Relaxed structures from a DFT study of interstitial H in amorphous In-Ga-Zn oxide (In:Ga:Zn = 1:1:4)

They can include metastable forms and reference structures, such as a clean host or a free molecule. Learned potentials proposed many of the starting structures, and made any amorphous part.

A periodic cell (Ga12HIn12O84Zn48, net moment 1 μB), relaxed in r2SCAN:
157
Lattice="12.551 0 0 0 12.551 0 0 0 12.551" pbc="T T T"
O 6.973 9.265 0.064
O 0.592 8.786 0.161
O 0.677 4.526 0.345
O 10.495 6.153 0.476
In 0.185 6.645 0.479
O 8.694 11.93 0.54
In 6.989 5.941 0.632
O 10.325 2.852 0.717
Zn 1.85 10.177 0.665
O 5.61 11.954 0.675
Zn 3.77 0.03 0.776
Zn 2.096 3.275 0.84
Zn 3.949 5.747 0.843
O 0.122 11.423 0.788
O 5.551 2.391 0.945
Zn 9.326 1.238 1.134
Zn 1.105 0.418 1.546
O 2.741 1.576 1.49
O 7.978 4.352 1.519
O 10.036 9.676 1.486
Zn 9.942 4.569 1.599
Zn 9.966 7.73 1.66
Zn 12.004 9.746 1.705
O 5.379 6.433 1.899
O 8.101 7.263 1.924
O 2.725 11.312 1.918
O 3.209 4.367 1.966
Ga 6.961 2.94 2.05
Zn 6.921 8.854 2.079
O 11.97 7.645 2.225
Ga 9.133 11.106 2.179
O 7.797 1.334 2.442
Zn 6.46 12.376 2.409
In 4.197 2.501 2.72
O 7.484 10.68 2.943
O 10.046 12.537 2.868
O 4.913 0.537 3.3
O 0.854 0.574 3.503
O 5.922 3.399 3.522
Zn 2.423 4.987 3.538
O 10.196 5.117 3.509
H 9.72 2.542 3.65
Zn 8.473 6.243 3.612
O 5.773 8.454 3.619
Ga 5.428 6.609 3.734
O 0.002 10.489 3.665
In 2.02 11.16 3.822
Zn 11.682 12.347 3.834
In 11.63 6.767 4.047
Zn 8.959 0.946 4.294
O 9.725 7.616 4.262
O 2.969 3.13 4.385
O 0.945 5.796 4.452
Zn 4.457 9.354 4.524
O 6.907 5.958 4.629
O 3.791 6.133 4.582
O 2.618 9.275 4.617
Zn 1.867 1.623 4.786
Zn 9.774 3.758 4.917
Zn 7.16 10.562 4.934
Ga 4.738 0.129 5.058
Zn 6.469 2.781 5.239
Zn 2.17 7.507 5.314
O 2.904 12.439 5.28
O 11.683 3.248 5.369
Ga 12.201 9.871 5.394
O 10.38 10.132 5.418
O 5.26 10.919 5.375
O 10.891 0.437 5.535
O 8.392 2.418 5.47
O 0.002 8.07 5.526
O 8.191 12.104 5.538
Zn 3.883 4.391 5.649
Ga 9.331 8.657 5.68
O 5.647 1.262 6.131
In 0.424 4.614 6.108
O 7.581 9.047 6.09
Ga 11.829 1.708 6.395
Zn 7.171 5.35 6.428
Zn 9.842 11.646 6.51
O 1.102 1.435 6.635
O 5.587 4.106 6.571
O 9.083 4.635 6.632
O 0.45 10.901 6.724
O 2.276 4.157 6.858
Zn 7.255 0.508 6.96
Zn 1.923 12.144 7.005
O 2.133 7.264 7.281
O 9.803 7.929 7.266
Zn 4.731 10.646 7.292
O 5.03 8.742 7.432
O 11.97 5.785 7.512
Zn 9.951 6.069 7.503
Zn 0.192 7.678 7.467
Ga 6.799 8.224 7.583
Zn 9.242 2.979 7.778
O 11.129 2.293 7.994
O 7.166 6.473 8.012
Zn 2.053 2.56 8.061
O 6.143 11.827 8.073
Zn 2.268 5.595 8.245
Ga 4.888 3.86 8.283
O 10.2 11.061 8.348
O 3.344 11.708 8.274
O 8.337 1.279 8.389
O 3.915 2.321 8.489
Zn 3.725 7.85 8.532
Zn 12.226 10.819 8.512
O 4.122 5.52 8.731
O 11.977 8.832 8.787
Zn 4.748 0.605 8.869
In 9.813 9.001 9.02
O 7.515 9.112 9.129
O 1.115 1.605 9.497
O 1.245 4.599 9.498
O 9.977 6.318 9.526
Ga 6.72 10.798 9.464
Zn 9.411 12.523 9.464
Ga 11.852 1.907 9.642
O 8.793 3.747 9.595
Zn 8.056 5.524 9.553
O 6.052 3.921 9.729
In 11.822 5.279 9.662
Zn 7.374 2.338 9.803
O 2.467 8.752 9.796
In 3.011 10.826 10.242
O 0.668 10.95 10.241
Zn 5.287 5.778 10.293
O 5.031 7.658 10.382
O 5.198 10.694 10.432
O 10.976 0.523 10.472
O 5.758 1.256 10.483
O 8.041 11.521 10.523
O 11.407 3.426 10.647
In 0.468 8.781 10.601
Zn 6.808 8.217 10.912
O 12.454 6.782 10.953
Ga 2.037 1.527 11.098
O 9.858 8.927 11.083
Zn 1.955 4.931 11.221
Zn 9.553 3.087 11.313
O 7.77 6.523 11.294
O 3.049 0.055 11.418
Zn 9.792 6.979 11.41
Zn 3.4 7.953 11.422
O 2.958 3.122 11.503
In 5.096 2.998 11.554
Zn 12.26 12.114 11.591
O 8.093 1.969 11.784
In 7 0.234 11.918
O 5.309 5.041 12.104
Zn 8.809 10.192 12.075
O 3.416 9.737 12.19
O 0.588 1.421 12.303
O 2.533 6.46 12.281
Zn 5.28 10.207 12.348
Zn 12.066 3.032 12.52

A periodic cell (Ga12HIn12O84Zn48, net moment 1 μB), relaxed in HSE06:
157
Lattice="12.551 0 0 0 12.551 0 0 0 12.551" pbc="T T T"
O 6.949 9.25 0.059
O 0.583 8.785 0.155
O 0.675 4.54 0.352
O 10.495 6.162 0.471
In 0.175 6.651 0.474
O 8.682 11.903 0.533
In 6.99 5.935 0.638
O 10.332 2.865 0.714
Zn 1.846 10.182 0.655
O 5.605 11.951 0.659
Zn 3.764 0.029 0.77
Zn 2.098 3.279 0.838
O 0.127 11.423 0.787
O 5.545 2.396 0.928
Zn 3.955 5.739 0.852
Zn 9.297 1.245 1.085
Zn 1.109 0.419 1.546
O 2.746 1.58 1.486
O 7.975 4.33 1.467
O 10.031 9.669 1.497
Zn 9.936 4.574 1.614
Zn 9.968 7.725 1.652
Zn 11.993 9.749 1.693
O 5.394 6.42 1.902
O 8.105 7.254 1.931
O 2.719 11.311 1.92
Ga 6.958 2.933 2.03
O 3.201 4.365 1.968
Zn 6.922 8.843 2.084
O 11.978 7.641 2.219
Ga 9.128 11.104 2.168
O 7.781 1.318 2.396
Zn 6.449 12.366 2.391
In 4.197 2.505 2.707
O 7.486 10.679 2.947
O 10.039 12.523 2.868
O 4.909 0.544 3.285
O 0.853 0.571 3.497
O 5.915 3.402 3.486
O 10.218 5.153 3.506
H 9.516 2.647 3.584
Zn 2.432 4.984 3.553
Zn 8.483 6.274 3.636
O 5.757 8.44 3.609
Ga 5.436 6.598 3.736
O 0.004 10.493 3.682
In 2.012 11.16 3.811
Zn 11.678 12.352 3.835
In 11.641 6.784 4.037
Zn 8.92 0.88 4.269
O 9.747 7.614 4.309
O 2.98 3.122 4.378
O 0.937 5.798 4.454
Zn 4.46 9.365 4.514
O 6.912 5.958 4.64
O 3.801 6.122 4.582
O 2.62 9.282 4.598
Zn 1.872 1.615 4.776
Zn 9.814 3.821 4.948
Zn 7.165 10.558 4.944
Ga 4.741 0.13 5.037
Zn 6.486 2.784 5.197
O 8.425 2.453 5.3
Zn 2.166 7.522 5.319
O 2.91 12.427 5.262
O 11.702 3.261 5.38
Ga 12.212 9.87 5.402
O 5.261 10.924 5.369
O 10.915 0.438 5.545
O 0.006 8.071 5.529
O 10.396 10.119 5.463
O 8.193 12.088 5.575
Zn 3.892 4.379 5.651
Ga 9.343 8.655 5.716
O 5.676 1.259 6.082
In 0.427 4.634 6.109
O 7.586 9.034 6.09
Ga 11.838 1.717 6.394
Zn 7.165 5.347 6.445
Zn 9.864 11.655 6.516
O 1.107 1.427 6.626
O 5.598 4.085 6.57
O 9.073 4.617 6.687
O 0.463 10.883 6.739
O 2.264 4.151 6.849
Zn 7.241 0.506 6.974
Zn 1.931 12.131 6.986
O 2.139 7.265 7.286
O 9.769 7.928 7.311
Zn 4.735 10.658 7.29
O 5.04 8.755 7.439
O 11.978 5.783 7.517
Zn 9.961 6.068 7.53
Zn 0.198 7.679 7.474
Ga 6.804 8.226 7.588
Zn 9.281 3 7.858
O 11.151 2.291 7.999
Zn 2.072 2.538 8.04
O 7.16 6.477 8.025
O 6.132 11.838 8.087
Zn 2.29 5.583 8.233
Ga 4.903 3.838 8.282
O 3.334 11.697 8.28
O 8.34 1.295 8.385
O 10.203 11.07 8.365
O 3.93 2.303 8.47
Zn 3.726 7.872 8.532
Zn 12.229 10.807 8.52
O 4.135 5.49 8.719
O 11.97 8.825 8.803
Zn 4.732 0.587 8.916
In 9.81 9.039 9.025
O 7.506 9.124 9.128
O 1.126 1.624 9.502
O 1.255 4.637 9.511
O 9.99 6.262 9.546
Ga 6.708 10.798 9.464
Zn 9.409 12.533 9.481
Ga 11.867 1.913 9.648
Zn 8.056 5.522 9.566
O 8.776 3.74 9.651
O 6.045 3.903 9.739
In 11.845 5.284 9.675
Zn 7.376 2.325 9.826
O 2.458 8.759 9.798
In 2.998 10.824 10.241
O 0.674 10.937 10.248
Zn 5.265 5.769 10.29
O 5.014 7.652 10.371
O 5.183 10.698 10.419
O 10.995 0.526 10.464
O 5.759 1.264 10.51
O 8.022 11.527 10.517
O 11.419 3.432 10.637
In 0.473 8.777 10.603
Zn 6.794 8.203 10.901
O 12.454 6.791 10.959
Ga 2.039 1.535 11.101
O 9.825 8.921 11.069
Zn 1.954 4.942 11.239
Zn 9.558 3.111 11.344
O 7.756 6.519 11.304
O 3.042 0.057 11.403
Zn 9.785 6.973 11.397
Zn 3.391 7.959 11.421
O 2.961 3.125 11.504
In 5.086 3.008 11.557
Zn 12.275 12.116 11.588
O 8.144 1.905 11.79
In 6.993 0.224 11.919
O 5.309 5.043 12.102
Zn 8.775 10.177 12.071
O 3.405 9.747 12.178
O 0.598 1.435 12.305
O 2.54 6.469 12.296
Zn 5.27 10.211 12.332
Zn 12.068 3.045 12.51

A periodic cell (Ga12HIn12O84Zn48, charge -1), relaxed in r2SCAN:
157
Lattice="12.551 0 0 0 12.551 0 0 0 12.551" pbc="T T T"
O 0.616 8.782 0.12
O 6.991 9.283 0.063
O 0.674 4.518 0.334
O 10.503 6.155 0.448
In 0.182 6.645 0.447
In 7.006 5.912 0.636
Zn 1.866 10.18 0.642
O 8.721 12.023 0.559
O 10.289 2.836 0.697
O 5.634 11.999 0.658
Zn 3.776 0.025 0.775
Zn 2.103 3.259 0.83
Zn 3.959 5.721 0.83
O 0.142 11.419 0.775
O 5.559 2.43 1.023
Zn 9.442 1.257 1.402
O 10.014 9.709 1.438
Zn 1.101 0.426 1.546
O 2.751 1.565 1.505
Zn 9.961 4.56 1.586
Zn 9.965 7.748 1.639
O 7.981 4.383 1.65
Zn 11.996 9.76 1.672
O 5.383 6.422 1.883
O 8.107 7.269 1.889
O 2.734 11.302 1.915
O 3.21 4.355 1.962
Zn 6.932 8.858 2.064
Ga 6.966 2.955 2.156
O 11.972 7.696 2.178
Ga 9.123 11.132 2.184
Zn 6.46 12.396 2.419
O 7.784 1.34 2.527
In 4.193 2.488 2.753
O 7.476 10.677 2.926
O 10.053 12.536 2.897
O 4.911 0.525 3.341
O 10.293 5.2 3.434
O 0.831 0.581 3.497
Zn 2.422 4.999 3.517
O 5.905 3.355 3.638
Zn 8.51 6.227 3.581
O 5.763 8.462 3.586
H 9.659 2.561 3.733
Ga 5.438 6.618 3.715
O 12.53 10.496 3.663
In 1.994 11.15 3.803
Zn 11.665 12.363 3.88
In 11.638 6.815 4.006
O 9.72 7.671 4.2
O 2.933 3.138 4.386
O 0.964 5.837 4.429
Zn 8.949 1.095 4.451
Zn 4.44 9.359 4.482
O 6.925 5.98 4.587
O 3.799 6.141 4.56
O 2.602 9.258 4.577
Zn 1.842 1.62 4.792
Zn 9.906 3.762 4.82
Zn 7.152 10.567 4.926
Ga 4.698 0.099 5.091
O 11.788 3.229 5.344
Zn 2.177 7.5 5.301
O 2.859 12.411 5.261
Zn 6.379 2.733 5.385
Ga 12.19 9.878 5.394
O 10.375 10.143 5.43
O 5.243 10.89 5.372
O 12.542 8.078 5.512
O 8.188 12.084 5.524
O 10.879 0.449 5.582
Zn 3.872 4.404 5.631
Ga 9.328 8.659 5.656
O 8.163 2.249 5.953
In 0.456 4.647 6.084
O 7.58 9.04 6.076
O 5.473 1.211 6.277
Ga 11.848 1.717 6.417
O 9.14 4.674 6.431
Zn 7.213 5.316 6.361
Zn 9.81 11.64 6.532
O 5.544 4.166 6.599
O 1.118 1.422 6.661
O 0.455 10.89 6.724
Zn 7.288 0.567 6.947
O 2.29 4.175 6.866
Zn 1.929 12.129 7.009
O 9.828 7.915 7.228
O 2.124 7.255 7.265
Zn 4.765 10.617 7.305
Zn 9.956 6.042 7.438
Zn 0.185 7.673 7.445
O 5.041 8.709 7.438
O 11.981 5.777 7.503
Zn 9.138 2.881 7.631
Ga 6.816 8.211 7.572
O 11.105 2.306 7.986
O 7.198 6.452 7.956
Zn 2.031 2.579 8.081
O 6.182 11.797 8.052
Ga 4.843 3.916 8.303
Zn 2.231 5.604 8.259
O 3.368 11.71 8.253
O 10.208 11.02 8.358
O 8.339 1.156 8.522
O 3.885 2.373 8.53
Zn 3.764 7.793 8.549
Zn 12.223 10.804 8.507
Zn 4.8 0.659 8.718
O 4.083 5.576 8.792
O 11.989 8.814 8.78
In 9.823 8.947 9.011
O 7.532 9.102 9.12
O 8.798 3.743 9.438
O 1.09 1.613 9.515
O 1.226 4.559 9.493
Zn 8.063 5.508 9.502
O 9.977 6.34 9.488
Ga 6.744 10.806 9.469
Zn 9.435 12.454 9.507
Ga 11.82 1.91 9.631
In 11.801 5.263 9.643
Zn 7.339 2.346 9.725
O 6.041 3.937 9.718
O 2.512 8.743 9.787
In 3.049 10.832 10.223
O 0.688 10.939 10.218
Zn 5.32 5.768 10.334
O 5.074 7.642 10.419
O 5.209 10.636 10.407
O 10.989 0.517 10.493
O 5.717 1.214 10.461
O 11.353 3.425 10.649
In 0.514 8.763 10.569
O 8.042 11.489 10.586
O 12.49 6.76 10.916
Zn 6.847 8.224 10.921
Ga 2.046 1.532 11.097
O 9.839 8.912 11.079
Zn 9.495 3.057 11.244
Zn 1.966 4.91 11.208
O 7.77 6.485 11.277
O 2.999 0.025 11.446
Zn 9.773 6.967 11.393
Zn 3.435 7.957 11.433
O 2.991 3.11 11.513
In 5.166 2.956 11.58
Zn 12.3 12.111 11.574
O 7.893 2.186 11.714
In 7.064 0.308 11.93
O 5.338 5.001 12.125
Zn 8.824 10.209 12.099
O 3.446 9.741 12.192
O 0.598 1.445 12.32
O 2.555 6.444 12.258
Zn 5.311 10.248 12.334
Zn 12.037 3.035 12.51

A periodic cell (Ga12HIn12O84Zn48, charge -1), relaxed in HSE06:
157
Lattice="12.551 0 0 0 12.551 0 0 0 12.551" pbc="T T T"
O 0.607 8.782 0.118
O 6.973 9.276 0.057
O 0.671 4.532 0.342
O 10.499 6.166 0.442
In 0.167 6.65 0.443
In 7.003 5.91 0.642
Zn 1.863 10.187 0.628
O 5.637 12.005 0.646
O 8.71 12.015 0.558
O 10.296 2.845 0.695
Zn 3.776 0.026 0.771
Zn 2.103 3.259 0.828
Zn 3.96 5.709 0.839
O 0.145 11.42 0.768
O 5.557 2.439 1.016
Zn 9.439 1.264 1.4
O 10.006 9.708 1.444
Zn 1.111 0.426 1.541
O 2.76 1.568 1.504
O 7.974 4.375 1.622
Zn 9.952 4.566 1.589
Zn 9.962 7.746 1.632
Zn 11.983 9.761 1.651
O 5.391 6.409 1.884
O 8.106 7.266 1.894
O 2.726 11.302 1.915
O 3.199 4.349 1.967
Ga 6.963 2.955 2.146
Zn 6.93 8.854 2.067
O 11.974 7.685 2.175
Ga 9.117 11.137 2.178
Zn 6.46 12.4 2.408
O 7.781 1.345 2.515
In 4.196 2.493 2.746
O 7.478 10.679 2.928
O 10.052 12.532 2.888
O 4.908 0.529 3.327
O 10.291 5.213 3.435
O 0.832 0.578 3.487
Zn 2.423 4.991 3.532
O 5.906 3.348 3.624
Zn 8.509 6.25 3.597
O 5.738 8.453 3.568
H 9.67 2.568 3.717
Ga 5.434 6.613 3.711
O 12.532 10.499 3.674
In 1.986 11.145 3.789
Zn 11.665 12.366 3.871
In 11.641 6.818 3.998
O 9.736 7.663 4.236
O 2.945 3.13 4.383
O 0.947 5.829 4.43
Zn 8.955 1.097 4.456
Zn 4.442 9.37 4.48
O 6.918 5.984 4.589
O 3.798 6.133 4.557
O 2.602 9.263 4.56
Zn 1.848 1.611 4.781
Zn 9.917 3.773 4.824
Zn 7.163 10.571 4.934
Ga 4.697 0.095 5.069
O 2.862 12.393 5.241
Zn 2.17 7.512 5.304
Zn 6.381 2.731 5.375
O 11.8 3.238 5.361
Ga 12.198 9.873 5.396
O 5.248 10.894 5.367
O 12.54 8.073 5.511
O 10.389 10.128 5.459
O 8.199 12.082 5.538
O 10.9 0.45 5.58
Zn 3.874 4.399 5.636
Ga 9.339 8.653 5.683
O 8.168 2.255 5.947
In 0.45 4.662 6.088
O 7.587 9.032 6.072
O 5.48 1.204 6.24
Ga 11.858 1.72 6.415
O 9.142 4.684 6.44
Zn 7.213 5.325 6.367
Zn 9.829 11.645 6.527
O 5.547 4.159 6.603
O 1.123 1.408 6.651
O 0.463 10.869 6.733
Zn 7.279 0.574 6.94
O 2.272 4.169 6.859
Zn 1.937 12.109 6.989
O 2.126 7.255 7.267
O 9.805 7.918 7.266
Zn 4.773 10.627 7.305
Zn 0.188 7.674 7.449
O 5.052 8.72 7.446
O 11.99 5.777 7.513
Zn 9.966 6.041 7.459
Zn 9.137 2.872 7.635
Ga 6.823 8.216 7.575
O 11.108 2.285 7.982
O 7.199 6.46 7.963
Zn 2.051 2.553 8.057
O 6.173 11.81 8.063
Ga 4.855 3.909 8.306
Zn 2.245 5.592 8.25
O 3.36 11.7 8.26
O 10.212 11.028 8.367
O 8.326 1.155 8.522
O 3.9 2.365 8.514
Zn 12.226 10.788 8.511
Zn 3.773 7.8 8.551
Zn 4.787 0.643 8.766
O 4.091 5.564 8.784
O 11.983 8.806 8.797
In 9.821 8.981 9.015
O 7.526 9.118 9.117
O 8.787 3.727 9.445
O 1.096 1.634 9.518
O 1.229 4.596 9.509
Zn 8.064 5.497 9.508
O 9.986 6.293 9.504
Ga 6.737 10.813 9.47
Zn 9.433 12.465 9.512
Ga 11.828 1.917 9.626
Zn 7.339 2.339 9.744
O 6.032 3.929 9.729
In 11.818 5.273 9.655
O 2.506 8.748 9.79
In 3.042 10.828 10.223
O 0.692 10.925 10.223
Zn 5.302 5.763 10.341
O 5.065 7.639 10.415
O 5.198 10.644 10.394
O 11.001 0.524 10.485
O 5.71 1.225 10.49
O 11.362 3.429 10.636
In 0.522 8.758 10.571
O 8.028 11.498 10.585
O 12.485 6.772 10.925
Zn 6.842 8.214 10.91
Ga 2.047 1.539 11.098
O 9.803 8.908 11.066
Zn 9.504 3.058 11.242
Zn 1.963 4.921 11.226
O 7.755 6.477 11.284
O 2.987 0.024 11.435
Zn 9.761 6.963 11.38
Zn 3.432 7.964 11.434
O 2.993 3.111 11.515
In 5.156 2.964 11.587
Zn 12.312 12.115 11.566
O 7.919 2.154 11.715
In 7.064 0.308 11.932
O 5.338 4.999 12.128
Zn 8.794 10.205 12.099
O 3.44 9.752 12.182
O 0.608 1.461 12.323
O 2.563 6.453 12.27
Zn 5.308 10.26 12.319
Zn 12.038 3.047 12.498

A periodic cell (Ga12HIn12O84Zn48, charge +1), relaxed in r2SCAN:
157
Lattice="12.551 0 0 0 12.551 0 0 0 12.551" pbc="T T T"
O 6.955 9.259 0.082
O 0.608 8.797 0.169
O 0.651 4.542 0.307
O 10.494 6.145 0.472
In 0.183 6.654 0.472
In 6.982 5.925 0.637
O 8.641 11.872 0.564
Zn 3.746 0.05 0.725
O 10.316 2.844 0.722
Zn 1.869 10.204 0.682
O 5.583 11.964 0.673
Zn 2.038 3.271 0.801
Zn 3.936 5.802 0.815
O 0.162 11.432 0.791
O 5.518 2.452 0.949
Zn 9.298 1.21 1.053
O 2.757 1.594 1.51
O 10.074 9.653 1.476
Zn 1.099 0.443 1.553
O 7.971 4.347 1.555
Zn 9.946 4.567 1.592
Zn 9.968 7.712 1.654
Zn 12.034 9.726 1.701
O 3.107 4.447 1.924
O 5.374 6.369 1.924
O 8.103 7.242 1.926
O 2.788 11.33 1.944
Ga 6.989 2.901 2.024
Zn 6.938 8.827 2.09
O 11.973 7.634 2.227
Ga 9.194 11.071 2.188
Zn 6.595 12.237 2.295
O 7.804 1.287 2.391
In 4.128 2.693 2.631
O 10.056 12.538 2.858
O 7.543 10.62 2.97
O 5.201 0.601 3.44
O 0.862 0.576 3.503
Zn 2.39 5.056 3.541
O 10.204 5.091 3.497
H 5.772 1.392 3.622
O 5.935 3.153 3.553
Zn 8.464 6.202 3.604
O 5.771 8.446 3.624
Ga 5.421 6.609 3.749
O 12.549 10.492 3.658
In 2.009 11.162 3.822
Zn 11.686 12.354 3.833
In 11.611 6.761 4.046
Zn 8.912 0.858 4.265
O 9.701 7.574 4.286
O 2.959 3.17 4.354
O 0.923 5.818 4.48
Zn 4.442 9.33 4.53
O 6.888 5.885 4.613
O 3.785 6.137 4.585
O 2.606 9.292 4.636
Zn 1.867 1.656 4.764
Zn 9.799 3.84 4.964
Zn 7.159 10.527 4.957
Ga 4.758 0.109 5.21
O 8.478 2.48 5.161
O 2.932 12.48 5.243
O 11.678 3.239 5.339
Zn 2.109 7.538 5.333
Zn 6.595 2.845 5.355
Ga 12.185 9.877 5.387
O 10.36 10.122 5.402
O 5.253 10.895 5.393
O 10.884 0.426 5.528
O 12.532 8.079 5.529
O 8.168 12.077 5.573
Zn 3.871 4.404 5.651
Ga 9.328 8.638 5.691
In 0.407 4.605 6.113
O 7.571 9.008 6.099
O 5.693 1.292 6.183
Ga 11.816 1.704 6.377
Zn 7.152 5.383 6.446
Zn 9.848 11.636 6.51
O 1.098 1.443 6.607
O 5.577 4.115 6.572
O 9.029 4.606 6.713
O 0.446 10.914 6.707
O 2.267 4.152 6.847
Zn 7.276 0.478 7.01
Zn 1.912 12.162 6.983
O 2.096 7.262 7.288
O 9.813 7.925 7.28
Zn 4.711 10.611 7.324
O 5.014 8.72 7.429
O 11.942 5.771 7.509
Zn 9.923 6.064 7.526
Zn 0.145 7.67 7.471
Ga 6.785 8.218 7.604
Zn 9.279 3.003 7.864
O 11.143 2.296 7.988
O 7.147 6.471 8.04
Zn 2.041 2.562 8.052
O 6.126 11.813 8.079
Zn 2.248 5.589 8.236
Ga 4.872 3.866 8.284
O 10.207 11.066 8.348
O 3.335 11.717 8.252
O 8.354 1.295 8.4
O 3.902 2.325 8.495
Zn 3.691 7.84 8.514
Zn 12.238 10.82 8.504
O 4.105 5.529 8.723
O 11.973 8.843 8.796
Zn 4.741 0.61 8.867
In 9.813 9.013 9.025
O 7.508 9.107 9.138
O 1.109 1.593 9.481
O 1.234 4.583 9.487
O 9.967 6.3 9.539
Ga 6.716 10.785 9.466
Zn 9.428 12.52 9.471
Ga 11.85 1.903 9.642
Zn 8.042 5.52 9.575
O 8.771 3.74 9.663
O 6.043 3.935 9.724
In 11.817 5.277 9.669
Zn 7.363 2.34 9.813
O 2.468 8.77 9.783
In 3.003 10.84 10.231
O 0.678 10.959 10.237
Zn 5.278 5.801 10.276
O 5.034 7.681 10.381
O 10.983 0.525 10.492
O 5.757 1.279 10.478
O 5.202 10.748 10.453
O 8.048 11.515 10.509
O 11.395 3.419 10.637
In 0.474 8.788 10.605
O 12.456 6.792 10.945
Zn 6.813 8.207 10.927
Ga 2.034 1.547 11.072
O 9.841 8.919 11.085
Zn 1.943 4.954 11.202
Zn 9.541 3.087 11.347
O 7.767 6.518 11.311
O 3.052 0.08 11.395
Zn 9.788 6.972 11.411
Zn 3.396 7.973 11.404
In 5.08 3.026 11.537
O 2.949 3.137 11.499
Zn 12.281 12.113 11.592
O 8.105 1.918 11.838
In 6.972 0.201 11.873
O 5.294 5.066 12.092
Zn 8.798 10.172 12.079
O 3.405 9.758 12.18
O 0.614 1.452 12.319
O 2.52 6.484 12.255
Zn 5.268 10.191 12.351
Zn 12.043 3.041 12.505

A periodic cell (Ga12HIn12O84Zn48, charge +1), relaxed in HSE06:
157
Lattice="12.551 0 0 0 12.551 0 0 0 12.551" pbc="T T T"
O 6.935 9.251 0.075
O 0.598 8.797 0.166
O 0.646 4.556 0.315
O 10.487 6.155 0.467
In 0.168 6.659 0.468
In 6.979 5.917 0.641
O 8.634 11.866 0.565
Zn 3.747 0.053 0.719
O 10.317 2.855 0.719
Zn 1.866 10.21 0.668
O 5.589 11.973 0.656
Zn 2.034 3.268 0.796
Zn 3.936 5.79 0.821
O 0.164 11.435 0.787
O 5.51 2.467 0.942
Zn 9.291 1.216 1.044
O 2.77 1.597 1.512
O 7.96 4.334 1.527
O 10.066 9.653 1.486
Zn 1.108 0.443 1.55
Zn 9.934 4.574 1.598
Zn 9.965 7.712 1.648
Zn 12.023 9.729 1.686
O 3.091 4.444 1.927
O 5.383 6.347 1.926
O 8.102 7.235 1.931
O 2.779 11.333 1.94
Ga 6.982 2.895 2.014
Zn 6.936 8.821 2.091
O 11.973 7.623 2.223
Ga 9.188 11.076 2.183
Zn 6.596 12.236 2.284
O 7.799 1.287 2.373
In 4.123 2.71 2.619
O 10.05 12.532 2.862
O 7.545 10.621 2.97
O 5.203 0.596 3.426
O 0.863 0.572 3.496
O 5.926 3.132 3.536
O 10.203 5.1 3.5
H 5.755 1.397 3.596
Zn 2.39 5.052 3.555
Zn 8.465 6.22 3.622
O 5.745 8.434 3.603
Ga 5.421 6.601 3.745
O 0.002 10.495 3.668
In 2.005 11.161 3.807
Zn 11.686 12.356 3.833
In 11.614 6.763 4.036
Zn 8.912 0.858 4.267
O 2.97 3.163 4.349
O 9.718 7.559 4.327
O 0.903 5.809 4.478
Zn 4.45 9.341 4.532
O 6.883 5.888 4.618
O 3.787 6.127 4.582
O 2.61 9.301 4.617
Zn 1.875 1.647 4.756
Zn 9.81 3.845 4.974
Zn 7.174 10.534 4.965
O 8.478 2.493 5.127
Ga 4.763 0.106 5.187
O 2.94 12.464 5.224
Zn 6.594 2.837 5.337
Zn 2.102 7.557 5.34
O 11.692 3.247 5.36
Ga 12.195 9.872 5.389
O 10.374 10.107 5.431
O 5.262 10.9 5.391
O 10.908 0.427 5.534
O 12.535 8.076 5.527
O 8.182 12.079 5.586
Zn 3.874 4.399 5.655
Ga 9.339 8.632 5.717
In 0.402 4.623 6.117
O 7.578 9.002 6.093
O 5.7 1.281 6.156
Ga 11.83 1.708 6.381
Zn 7.153 5.381 6.454
Zn 9.867 11.64 6.506
O 1.107 1.428 6.601
O 5.582 4.103 6.576
O 9.035 4.607 6.724
O 0.456 10.895 6.715
O 2.25 4.147 6.84
Zn 7.269 0.478 7.011
Zn 1.923 12.141 6.963
O 2.103 7.265 7.292
O 9.787 7.929 7.317
Zn 4.722 10.62 7.326
O 5.027 8.73 7.435
O 11.952 5.773 7.52
Zn 9.935 6.065 7.543
Zn 0.153 7.672 7.476
Ga 6.793 8.223 7.604
Zn 9.29 3.005 7.885
O 11.149 2.281 7.99
Zn 2.058 2.539 8.032
O 7.15 6.478 8.043
O 6.125 11.822 8.088
Zn 2.262 5.579 8.228
Ga 4.88 3.855 8.286
O 3.33 11.707 8.257
O 8.35 1.296 8.403
O 10.21 11.072 8.357
O 3.914 2.316 8.481
Zn 3.699 7.852 8.517
Zn 12.24 10.805 8.508
O 4.112 5.511 8.716
O 11.968 8.836 8.812
Zn 4.733 0.599 8.896
In 9.812 9.043 9.03
O 7.502 9.121 9.134
O 1.113 1.617 9.488
O 1.236 4.624 9.504
Ga 6.711 10.789 9.467
Zn 9.428 12.527 9.481
Ga 11.857 1.912 9.643
Zn 8.044 5.516 9.58
O 9.976 6.255 9.553
O 8.759 3.731 9.674
O 6.033 3.922 9.732
In 11.832 5.287 9.681
Zn 7.36 2.333 9.819
O 2.461 8.777 9.785
In 2.994 10.839 10.23
O 0.681 10.947 10.241
Zn 5.259 5.795 10.279
O 5.022 7.676 10.374
O 5.189 10.749 10.435
O 10.997 0.532 10.489
O 5.752 1.285 10.501
O 8.033 11.522 10.511
O 11.398 3.426 10.627
In 0.482 8.784 10.607
Zn 6.805 8.196 10.916
O 12.447 6.805 10.954
Ga 2.035 1.556 11.075
O 9.806 8.916 11.073
Zn 1.941 4.964 11.222
O 7.751 6.51 11.318
O 3.036 0.079 11.386
Zn 9.541 3.096 11.351
Zn 9.778 6.97 11.398
Zn 3.392 7.982 11.404
In 5.075 3.033 11.539
O 2.954 3.139 11.501
Zn 12.293 12.114 11.585
O 8.124 1.894 11.832
In 6.976 0.208 11.873
O 5.293 5.064 12.092
Zn 8.766 10.166 12.079
O 3.4 9.77 12.169
O 0.627 1.476 12.329
O 2.526 6.495 12.267
Zn 5.264 10.208 12.333
Zn 12.039 3.057 12.495
